Relaxed structures: LiMnPO4

In LiMnPO4, one Mn atom in 4 was replaced by Al, Fe or Cu. All runs used one cell of 28 atoms, in which the atoms and the lattice relaxed.

LiMnPO4 (Cmcm), spin-polarized, not the ground state, relaxed in PBEsol:
{"group": "Cmcm", "cell": {"a": 5.57, "b": 8.34, "c": 6.234}, "sites": [["Li", "4c", 0, 0.3337, 0.25], ["Mn", "4a", 0, 0, 0], ["O", "8f", 0, 0.249, 0.5465], ["O", "8g", 0.2234, 0.4681, 0.75], ["P", "4c", 0, 0.3526, 0.75]]}

Al substituting for Mn in LiMnPO4 (Cmcm), 1 in 4, spin-polarized, not the ground state, relaxed in PBEsol:
{"group": "C2/m", "cell": {"a": 14.773, "b": 5.517, "c": 8.309, "beta": 124.09}, "sites": [["Al", "2a", 0, 0, 0], ["Li", "4i", 0.1246, 0, 0.4734], ["Li", "4i", 0.1289, 0.5, 0.9505], ["Mn", "2d", 0, 0.5, 0.5], ["Mn", "4i", 0.2358, 0.5, 0.7203], ["O", "4i", 0.0178, 0.5, 0.2669], ["O", "4i", 0.021, 0, 0.7973], ["O", "4i", 0.2248, 0.5, 0.4547], ["O", "4i", 0.2273, 0, 0.9939], ["O", "8j", 0.1123, 0.2672, 0.1371], ["O", "8j", 0.1208, 0.2201, 0.6685], ["P", "4i", 0.1161, 0.5, 0.2538], ["P", "4i", 0.1243, 0, 0.7889]]}

Fe substituting for Mn in LiMnPO4 (Cmcm), 1 in 4, spin-polarized, not the ground state, relaxed in PBEsol:
{"group": "C2/m", "cell": {"a": 14.833, "b": 5.59, "c": 8.326, "beta": 123.86}, "sites": [["Fe", "2a", 0, 0, 0], ["Li", "4i", 0.1256, 0.5, 0.9593], ["Li", "4i", 0.1258, 0, 0.4627], ["Mn", "2d", 0, 0.5, 0.5], ["Mn", "4i", 0.2452, 0, 0.246], ["O", "4i", 0.0203, 0.5, 0.2729], ["O", "4i", 0.0219, 0, 0.7789], ["O", "4i", 0.2259, 0.5, 0.4761], ["O", "4i", 0.2275, 0, 0.9799], ["O", "8j", 0.1223, 0.2769, 0.1547], ["O", "8j", 0.1244, 0.2219, 0.6585], ["P", "4i", 0.1227, 0.5, 0.2705], ["P", "4i", 0.1246, 0, 0.7741]]}

Cu substituting for Mn in LiMnPO4 (Cmcm), 1 in 4, spin-polarized, not the ground state, relaxed in PBEsol:
{"group": "C2/m", "cell": {"a": 14.816, "b": 5.591, "c": 8.201, "beta": 123.14}, "sites": [["Cu", "2a", 0, 0, 0], ["Li", "4i", 0.1224, 0, 0.4515], ["Li", "4i", 0.1226, 0.5, 0.957], ["Mn", "2d", 0, 0.5, 0.5], ["Mn", "4i", 0.2448, 0, 0.2438], ["O", "4i", 0.023, 0, 0.7812], ["O", "4i", 0.0253, 0.5, 0.2799], ["O", "4i", 0.2278, 0, 0.981], ["O", "4i", 0.2292, 0.5, 0.4865], ["O", "8j", 0.1247, 0.2237, 0.6584], ["O", "8j", 0.1295, 0.2787, 0.1621], ["P", "4i", 0.1245, 0, 0.7749], ["P", "4i", 0.1284, 0.5, 0.2772]]}
